Relaxed surfaces of CoGa (Pm-3m)

Miller indices refer to the conventional cell with roughly a = 2.8 Å. A slab's termination, or an adsorbate's site, needn't be the most stable one. Unless it was free, the lattice is the bulk crystal's, which may come from another functional.

A (110) slab (10 Co and 10 Ga atoms), relaxed in r2SCAN:
20
Lattice="4.0766 0 0 0 5.6035 0 0 0 22.1732" pbc="T T F"
Ga 2.038 1.401 6.915
Ga 2.038 4.203 6.915
Co 0 0 7.028
Co 0 2.802 7.028
Ga 0 1.401 9.034
Ga 0 4.203 9.034
Co 2.038 0 9.088
Co 2.038 2.802 9.088
Co 0 0 11.087
Ga 2.038 1.401 11.087
Co 0 2.802 11.087
Ga 2.038 4.203 11.087
Co 2.038 0 13.085
Ga 0 1.401 13.139
Co 2.038 2.802 13.085
Ga 0 4.203 13.139
Co 0 0 15.145
Co 0 2.802 15.145
Ga 2.038 1.401 15.258
Ga 2.038 4.203 15.258

A (110) slab with CO2H added as an adsorbate (1 C, 20 Co, 20 Ga, 1 H and 2 O atoms, net moment 1.7 μB), relaxed in r2SCAN with the first 24 atoms held:
44
Lattice="4.0766 5.6035 0 -4.0766 5.6035 0 0 0 22.1732" pbc="T T F"
Ga -2.038 4.203 5.665
Ga 2.038 4.203 5.665
Ga -2.038 7.004 5.665
Ga 2.038 7.004 5.665
Co 0 0 5.778
Co 0 2.802 5.778
Co 0 5.603 5.778
Co 0 8.405 5.778
Ga 0 1.401 7.784
Co -2.038 2.802 7.838
Co 2.038 2.802 7.838
Ga 0 4.203 7.784
Co -2.038 5.603 7.838
Co 2.038 5.603 7.838
Ga 0 7.004 7.784
Ga 0 9.806 7.784
Co 0 0 9.837
Co 0 2.802 9.837
Ga -2.038 4.203 9.837
Ga 2.038 4.203 9.837
Co 0 5.603 9.837
Ga -2.038 7.004 9.837
Ga 2.038 7.004 9.837
Co 0 8.405 9.837
Co -2.037 8.395 11.834
Co 2.037 8.395 11.834
Ga 0 1.412 11.886
Ga 0 4.218 11.888
Co -2.036 5.611 11.862
Co 2.036 5.611 11.862
Ga 0 6.984 11.889
Ga 0 9.81 11.861
Co 0 0.022 13.877
Co 0 2.912 13.941
Ga -2.12 4.177 13.92
Ga 2.12 4.177 13.92
Co 0 8.359 13.88
Co 0 5.575 13.966
Ga -2.06 7.022 14.025
Ga 2.06 7.022 14.025
C 0 3.637 15.672
O 0 4.879 15.871
H 0 1.967 16.512
O 0 2.895 16.785

A (110) slab with CO2H added as an adsorbate (1 C, 20 Co, 20 Ga, 1 H and 2 O atoms, net moment 0.6 μB), relaxed in r2SCAN with the first 24 atoms held:
44
Lattice="4.0766 5.6035 0 -4.0766 5.6035 0 0 0 22.1732" pbc="T T F"
Ga -2.038 4.203 5.665
Ga 2.038 4.203 5.665
Ga -2.038 7.004 5.665
Ga 2.038 7.004 5.665
Co 0 0 5.778
Co 0 2.802 5.778
Co 0 5.603 5.778
Co 0 8.405 5.778
Ga 0 1.401 7.784
Co -2.038 2.802 7.838
Co 2.038 2.802 7.838
Ga 0 4.203 7.784
Co -2.038 5.603 7.838
Co 2.038 5.603 7.838
Ga 0 7.004 7.784
Ga 0 9.806 7.784
Co 0 0 9.837
Co 0 2.802 9.837
Ga -2.038 4.203 9.837
Ga 2.038 4.203 9.837
Co 0 5.603 9.837
Ga -2.038 7.004 9.837
Ga 2.038 7.004 9.837
Co 0 8.405 9.837
Co 2.03 5.612 11.824
Co -2.04 8.391 11.84
Ga -0.004 1.408 11.855
Co -2.048 2.825 11.876
Ga 0.008 4.195 11.891
Co -2.041 5.583 11.879
Ga 0 6.994 11.853
Ga -0.024 9.816 11.858
Co -0.022 0.037 13.818
Co 0.093 2.815 13.924
Co 0.083 5.605 13.862
Co 0.005 8.376 13.859
Ga 2.103 4.19 13.99
Ga -2.017 6.998 13.982
Ga 2.072 7.043 14
Ga -2.14 4.236 14.058
C -0.36 3.309 15.66
O -1.291 4.145 15.891
H 0.897 2.219 16.512
O 0.231 2.871 16.77

A (110) slab with CO2H added as an adsorbate (1 C, 20 Co, 20 Ga, 1 H and 2 O atoms, net moment 1.5 μB), relaxed in r2SCAN with the first 24 atoms held:
44
Lattice="4.0766 5.6035 0 -4.0766 5.6035 0 0 0 22.1732" pbc="T T F"
Ga -2.038 4.203 5.665
Ga 2.038 4.203 5.665
Ga -2.038 7.004 5.665
Ga 2.038 7.004 5.665
Co 0 0 5.778
Co 0 2.802 5.778
Co 0 5.603 5.778
Co 0 8.405 5.778
Ga 0 1.401 7.784
Co -2.038 2.802 7.838
Co 2.038 2.802 7.838
Ga 0 4.203 7.784
Co -2.038 5.603 7.838
Co 2.038 5.603 7.838
Ga 0 7.004 7.784
Ga 0 9.806 7.784
Co 0 0 9.837
Co 0 2.802 9.837
Ga -2.038 4.203 9.837
Ga 2.038 4.203 9.837
Co 0 5.603 9.837
Ga -2.038 7.004 9.837
Ga 2.038 7.004 9.837
Co 0 8.405 9.837
Co -2.034 2.806 11.847
Co 2.034 2.806 11.847
Co -2.046 5.604 11.847
Co 2.046 5.604 11.846
Ga 0 1.416 11.91
Ga 0 4.181 11.901
Ga 0 7.002 11.856
Ga 0 9.816 11.882
Co 0 5.582 13.897
Ga -1.97 7.005 13.939
Ga 1.969 7.005 13.937
Co -0.001 8.426 13.856
Co 0 0.043 13.956
Co 0 2.765 13.981
Ga -2.037 4.204 13.989
Ga 2.036 4.204 13.989
O -0.004 0.256 15.922
O -0.005 2.512 15.948
C -0.006 1.377 16.491
H -0.009 1.363 17.589
